Relaxed crystal structures

Al3CrO6 (P-1), relaxed in r2SCAN+U:
{"group": "P-1", "cell": {"a": 4.825, "b": 5.19, "c": 7.081, "alpha": 83.92, "beta": 89.89, "gamma": 89.92}, "sites": [["Cr", "2i", -0.0007, 0.6967, 0.3493], ["Al", "2i", 0.5004, 0.2022, 0.8525], ["Al", "2i", -0.0036, 0.2931, 0.146], ["Al", "2i", 0.5032, 0.7994, 0.6505], ["O", "2i", 0.3116, 0.4987, 0.2465], ["O", "2i", 0.8007, -0.0092, 0.755], ["O", "2i", 0.8414, 0.3389, 0.3939], ["O", "2i", 0.3446, 0.8499, 0.9056], ["O", "2i", 0.8424, 0.6512, 0.0925], ["O", "2i", 0.3606, 0.1523, 0.5968]]}
